Relaxed structures from a DFT study of the reaction Sb2(g) → Sb2* (adsorption of a growth species) on clean Si(001)-2×1, with its top layer of Ge

They can include metastable forms and reference structures, such as a clean host or a free molecule. Learned potentials proposed many of the starting structures, and made any amorphous part.

A slab (Ge16H32Sb2Si96), relaxed in r2SCAN+rVV10 with the first 64 atoms held:
146
Lattice="15.3748 0 0 0 15.3748 0 0 0 25" pbc="T T F"
H 1.922 0.789 6
H 5.766 0.789 6
H 9.609 0.789 6
H 13.453 0.789 6
H 1.922 3.055 6
H 5.766 3.055 6
H 9.609 3.055 6
H 13.453 3.055 6
H 1.922 4.633 6
H 5.766 4.633 6
H 9.609 4.633 6
H 13.453 4.633 6
H 1.922 6.899 6
H 5.766 6.899 6
H 9.609 6.899 6
H 13.453 6.899 6
H 1.922 8.476 6
H 5.766 8.476 6
H 9.609 8.476 6
H 13.453 8.476 6
H 1.922 10.742 6
H 5.766 10.742 6
H 9.609 10.742 6
H 13.453 10.742 6
H 1.922 12.32 6
H 5.766 12.32 6
H 9.609 12.32 6
H 13.453 12.32 6
H 1.922 14.586 6
H 5.766 14.586 6
H 9.609 14.586 6
H 13.453 14.586 6
Si 1.922 1.922 6.968
Si 5.766 1.922 6.968
Si 9.609 1.922 6.968
Si 13.453 1.922 6.968
Si 1.922 5.766 6.968
Si 5.766 5.766 6.968
Si 9.609 5.766 6.968
Si 13.453 5.766 6.968
Si 1.922 9.609 6.968
Si 5.766 9.609 6.968
Si 9.609 9.609 6.968
Si 13.453 9.609 6.968
Si 1.922 13.453 6.968
Si 5.766 13.453 6.968
Si 9.609 13.453 6.968
Si 13.453 13.453 6.968
Si 0 1.922 8.327
Si 3.844 1.922 8.327
Si 7.687 1.922 8.327
Si 11.531 1.922 8.327
Si 0 5.766 8.327
Si 3.844 5.766 8.327
Si 7.687 5.766 8.327
Si 11.531 5.766 8.327
Si 0 9.609 8.327
Si 3.844 9.609 8.327
Si 7.687 9.609 8.327
Si 11.531 9.609 8.327
Si 0 13.453 8.327
Si 3.844 13.453 8.327
Si 7.687 13.453 8.327
Si 11.531 13.453 8.327
Si 3.86 0 9.687
Si 7.639 0 9.688
Si 11.544 0 9.686
Si 15.324 0 9.685
Si 3.89 3.841 9.681
Si 7.674 3.842 9.681
Si 11.578 3.843 9.686
Si 15.36 3.842 9.682
Si 3.857 7.687 9.685
Si 7.645 7.687 9.685
Si 11.549 7.687 9.683
Si 15.322 7.687 9.685
Si 3.89 11.533 9.681
Si 7.674 11.533 9.681
Si 11.578 11.532 9.686
Si 15.36 11.533 9.682
Si 1.9 0.001 10.964
Si 9.588 0 10.973
Si 1.942 3.844 10.963
Si 9.626 3.847 10.968
Si 1.899 7.688 10.964
Si 9.593 7.688 10.967
Si 1.943 11.533 10.963
Si 9.626 11.53 10.967
Si 5.746 -0.001 11.126
Si 13.428 0 11.121
Si 5.787 3.834 11.109
Si 13.477 3.842 11.117
Si 5.747 7.687 11.114
Si 13.431 7.687 11.124
Si 5.787 11.54 11.109
Si 13.478 11.533 11.116
Si 1.923 1.923 12.3
Si 9.615 1.926 12.308
Si 1.919 5.765 12.3
Si 9.644 5.766 12.298
Si 1.92 9.611 12.299
Si 9.643 9.61 12.296
Si 9.614 13.45 12.309
Si 1.924 13.454 12.3
Si 5.77 1.923 12.522
Si 13.454 1.922 12.516
Si 5.745 5.756 12.497
Si 13.449 5.757 12.514
Si 5.745 9.617 12.497
Si 13.45 9.617 12.513
Si 5.77 13.45 12.522
Si 13.454 13.452 12.515
Si 7.753 5.789 13.745
Si 7.754 9.584 13.745
Si 0.075 1.791 13.793
Si 7.767 1.786 13.805
Si 3.771 2.051 13.794
Si 11.464 2.051 13.802
Si 3.764 5.633 13.794
Si 11.457 5.668 13.788
Si 0.069 5.891 13.788
Si 0.07 9.48 13.788
Si 3.764 9.741 13.794
Si 11.456 9.707 13.784
Si 3.772 13.323 13.795
Si 11.465 13.323 13.803
Si 0.075 13.579 13.792
Si 7.767 13.586 13.806
Ge 2.91 -0.001 14.603
Ge 10.6 -0.001 14.606
Ge 0.933 3.843 14.603
Ge 8.685 3.801 14.634
Ge 2.905 7.687 14.602
Ge 0.933 11.527 14.604
Ge 8.686 11.571 14.634
Ge 8.458 7.686 15.024
Ge 10.939 7.689 14.953
Ge 8.217 -0.001 15.415
Ge 3.316 3.842 15.41
Ge 11.062 3.866 15.404
Ge 0.52 7.685 15.401
Ge 3.316 11.532 15.41
Ge 11.063 11.507 15.402
Ge 0.528 15.372 15.406
Sb 11.023 7.707 17.618
Sb 8.367 7.694 17.668

A slab (Ge16H32Sb2Si96), relaxed in r2SCAN+rVV10 with the first 64 atoms held:
146
Lattice="15.3748 0 0 0 15.3748 0 0 0 25" pbc="T T F"
H 1.922 0.789 6
H 5.766 0.789 6
H 9.609 0.789 6
H 13.453 0.789 6
H 1.922 3.055 6
H 5.766 3.055 6
H 9.609 3.055 6
H 13.453 3.055 6
H 1.922 4.633 6
H 5.766 4.633 6
H 9.609 4.633 6
H 13.453 4.633 6
H 1.922 6.899 6
H 5.766 6.899 6
H 9.609 6.899 6
H 13.453 6.899 6
H 1.922 8.476 6
H 5.766 8.476 6
H 9.609 8.476 6
H 13.453 8.476 6
H 1.922 10.742 6
H 5.766 10.742 6
H 9.609 10.742 6
H 13.453 10.742 6
H 1.922 12.32 6
H 5.766 12.32 6
H 9.609 12.32 6
H 13.453 12.32 6
H 1.922 14.586 6
H 5.766 14.586 6
H 9.609 14.586 6
H 13.453 14.586 6
Si 1.922 1.922 6.968
Si 5.766 1.922 6.968
Si 9.609 1.922 6.968
Si 13.453 1.922 6.968
Si 1.922 5.766 6.968
Si 5.766 5.766 6.968
Si 9.609 5.766 6.968
Si 13.453 5.766 6.968
Si 1.922 9.609 6.968
Si 5.766 9.609 6.968
Si 9.609 9.609 6.968
Si 13.453 9.609 6.968
Si 1.922 13.453 6.968
Si 5.766 13.453 6.968
Si 9.609 13.453 6.968
Si 13.453 13.453 6.968
Si 0 1.922 8.327
Si 3.844 1.922 8.327
Si 7.687 1.922 8.327
Si 11.531 1.922 8.327
Si 0 5.766 8.327
Si 3.844 5.766 8.327
Si 7.687 5.766 8.327
Si 11.531 5.766 8.327
Si 0 9.609 8.327
Si 3.844 9.609 8.327
Si 7.687 9.609 8.327
Si 11.531 9.609 8.327
Si 0 13.453 8.327
Si 3.844 13.453 8.327
Si 7.687 13.453 8.327
Si 11.531 13.453 8.327
Si 3.896 0 9.684
Si 7.677 0 9.686
Si 11.58 0 9.688
Si 15.359 0 9.687
Si 3.858 3.842 9.682
Si 7.64 3.843 9.685
Si 11.545 3.841 9.681
Si 15.328 3.842 9.681
Si 3.897 7.687 9.684
Si 7.671 7.687 9.683
Si 11.575 7.688 9.685
Si 15.362 7.688 9.684
Si 3.859 11.532 9.682
Si 7.641 11.532 9.686
Si 11.544 11.533 9.682
Si 15.328 11.533 9.681
Si 1.945 0 10.964
Si 9.632 -0.001 10.974
Si 1.9 3.843 10.963
Si 9.592 3.844 10.966
Si 1.947 7.688 10.963
Si 9.626 7.687 10.967
Si 1.901 11.533 10.963
Si 9.592 11.527 10.969
Si 5.791 0 11.12
Si 13.474 0.001 11.125
Si 5.741 3.842 11.115
Si 13.432 3.835 11.109
Si 5.789 7.688 11.123
Si 13.472 7.689 11.113
Si 5.741 11.532 11.117
Si 13.431 11.542 11.109
Si 1.92 1.922 12.301
Si 9.604 1.925 12.31
Si 1.924 5.765 12.299
Si 9.577 5.764 12.294
Si 1.925 9.611 12.3
Si 9.576 9.607 12.3
Si 9.605 13.447 12.31
Si 1.921 13.453 12.3
Si 5.764 1.922 12.513
Si 13.449 1.925 12.521
Si 5.769 5.757 12.511
Si 13.474 5.759 12.497
Si 5.771 9.617 12.514
Si 13.474 9.619 12.496
Si 5.765 13.453 12.514
Si 13.449 13.453 12.522
Si 11.466 5.795 13.744
Si 11.467 9.59 13.747
Si 3.77 1.794 13.792
Si 11.453 1.791 13.806
Si 0.071 2.052 13.795
Si 7.752 2.051 13.803
Si 0.08 5.634 13.794
Si 7.763 5.669 13.78
Si 3.776 5.894 13.787
Si 3.777 9.482 13.788
Si 0.08 9.742 13.794
Si 7.761 9.708 13.789
Si 0.073 13.324 13.793
Si 7.753 13.324 13.802
Si 3.77 13.582 13.792
Si 11.455 13.592 13.808
Ge 0.932 0.001 14.602
Ge 8.614 0.001 14.604
Ge 2.915 3.846 14.602
Ge 10.537 3.807 14.632
Ge 0.937 7.688 14.602
Ge 2.915 11.53 14.602
Ge 10.536 11.578 14.634
Ge 8.279 7.686 14.951
Ge 10.76 7.692 15.025
Ge 3.315 0.001 15.406
Ge 10.997 0.004 15.416
Ge 0.532 3.843 15.408
Ge 8.159 3.87 15.4
Ge 3.322 7.688 15.401
Ge 0.533 11.533 15.409
Ge 8.159 11.511 15.404
Sb 8.198 7.624 17.615
Sb 10.853 7.657 17.669
